Relaxed crystal structures

YCo3GeB (P6/mmm), relaxed in r2SCAN:
{"group": "P6/mmm", "cell": {"a": 5.149, "c": 6.496}, "sites": [["Y", "1a", 0, 0, 0], ["Y", "1b", 0, 0, 0.5], ["Co", "6i", 0.5, 0, 0.2902], ["Ge", "2c", "1/3", "2/3", 0], ["B", "2d", "1/3", "2/3", 0.5]]}

YPt4B (P6/mmm), relaxed in r2SCAN:
{"group": "P6/mmm", "cell": {"a": 5.402, "c": 7.652}, "sites": [["Y", "1a", 0, 0, 0], ["Y", "1b", 0, 0, 0.5], ["Pt", "6i", 0.5, 0, 0.3006], ["Pt", "2c", "1/3", "2/3", 0], ["B", "2d", "1/3", "2/3", 0.5]]}

NaPt3AgB (P6/mmm), relaxed in r2SCAN:
{"group": "P6/mmm", "cell": {"a": 5.479, "c": 7.574}, "sites": [["Na", "1a", 0, 0, 0], ["Na", "1b", 0, 0, 0.5], ["Pt", "6i", 0.5, 0, 0.3062], ["Ag", "2c", "1/3", "2/3", 0], ["B", "2d", "1/3", "2/3", 0.5]]}

NaCaPt6Ag2B2 (P6/mmm), relaxed in r2SCAN:
{"group": "P6/mmm", "cell": {"a": 5.508, "c": 7.59}, "sites": [["Na", "1a", 0, 0, 0], ["Ca", "1b", 0, 0, 0.5], ["Pt", "6i", 0.5, 0, 0.3061], ["Ag", "2c", "1/3", "2/3", 0], ["B", "2d", "1/3", "2/3", 0.5]]}

NaYPt6Ag2B2 (P6/mmm), relaxed in r2SCAN:
{"group": "P6/mmm", "cell": {"a": 5.482, "c": 7.646}, "sites": [["Na", "1a", 0, 0, 0], ["Y", "1b", 0, 0, 0.5], ["Pt", "6i", 0.5, 0, 0.3061], ["Ag", "2c", "1/3", "2/3", 0], ["B", "2d", "1/3", "2/3", 0.5]]}

NaCaPt6Cu2B2 (P6/mmm), relaxed in r2SCAN:
{"group": "P6/mmm", "cell": {"a": 5.488, "c": 7.13}, "sites": [["Na", "1a", 0, 0, 0], ["Ca", "1b", 0, 0, 0.5], ["Pt", "6i", 0.5, 0, 0.291], ["Cu", "2c", "1/3", "2/3", 0], ["B", "2d", "1/3", "2/3", 0.5]]}

NaMgPt6Ag2B2 (P6/mmm), relaxed in r2SCAN:
{"group": "P6/mmm", "cell": {"a": 5.457, "c": 7.58}, "sites": [["Na", "1a", 0, 0, 0], ["Mg", "1b", 0, 0, 0.5], ["Pt", "6i", 0.5, 0, 0.3074], ["Ag", "2c", "1/3", "2/3", 0], ["B", "2d", "1/3", "2/3", 0.5]]}

NaYPt6Au2B2 (P6/mmm), relaxed in r2SCAN:
{"group": "P6/mmm", "cell": {"a": 5.489, "c": 7.611}, "sites": [["Na", "1a", 0, 0, 0], ["Y", "1b", 0, 0, 0.5], ["Pt", "6i", 0.5, 0, 0.3053], ["Au", "2c", "1/3", "2/3", 0], ["B", "2d", "1/3", "2/3", 0.5]]}

NaCaPt6Au2B2 (P6/mmm), relaxed in r2SCAN:
{"group": "P6/mmm", "cell": {"a": 5.514, "c": 7.557}, "sites": [["Na", "1a", 0, 0, 0], ["Ca", "1b", 0, 0, 0.5], ["Pt", "6i", 0.5, 0, 0.3056], ["Au", "2c", "1/3", "2/3", 0], ["B", "2d", "1/3", "2/3", 0.5]]}

NaLuPt6Ag2B2 (P6/mmm), relaxed in r2SCAN:
{"group": "P6/mmm", "cell": {"a": 5.465, "c": 7.647}, "sites": [["Na", "1a", 0, 0, 0], ["Lu", "1b", 0, 0, 0.5], ["Pt", "6i", 0.5, 0, 0.3068], ["Ag", "2c", "1/3", "2/3", 0], ["B", "2d", "1/3", "2/3", 0.5]]}

NaLuPt6Au2B2 (P6/mmm), relaxed in r2SCAN:
{"group": "P6/mmm", "cell": {"a": 5.468, "c": 7.614}, "sites": [["Na", "1a", 0, 0, 0], ["Lu", "1b", 0, 0, 0.5], ["Pt", "6i", 0.5, 0, 0.3059], ["Au", "2c", "1/3", "2/3", 0], ["B", "2d", "1/3", "2/3", 0.5]]}

NaLuPt6Ag2B2 (R3m), relaxed in r2SCAN:
{"group": "R3m", "cell": {"a": 5.437, "c": 22.61}, "sites": [["Lu", "3a", 0, 0, 0], ["B", "3a", 0, 0, 0.34], ["B", "3a", 0, 0, 0.6723], ["Pt", "9b", 0.5009, 0.4991, 0.0718], ["Pt", "9b", 0.4996, 0.5004, 0.9398], ["Ag", "3a", 0, 0, 0.5058], ["Na", "3a", 0, 0, 0.1525], ["Ag", "3a", 0, 0, 0.8554]]}

NaLuPt6Ag2B2 (Amm2), relaxed in r2SCAN:
{"group": "Amm2", "cell": {"a": 4.043, "b": 4.067, "c": 22.916}, "sites": [["Lu", "2a", 0, 0, 0], ["Pt", "2b", 0.5, 0, 0.4972], ["Pt", "2b", 0.5, 0, 0.0894], ["Pt", "2a", 0, 0, 0.589], ["B", "2b", 0.5, 0, 0.6247], ["Na", "2a", 0, 0, 0.1881], ["Pt", "2b", 0.5, 0, 0.7123], ["Ag", "2b", 0.5, 0, 0.2912], ["Ag", "2a", 0, 0, 0.8036], ["Pt", "2b", 0.5, 0, 0.9066], ["Pt", "2a", 0, 0, 0.4072], ["B", "2b", 0.5, 0, 0.3865]]}
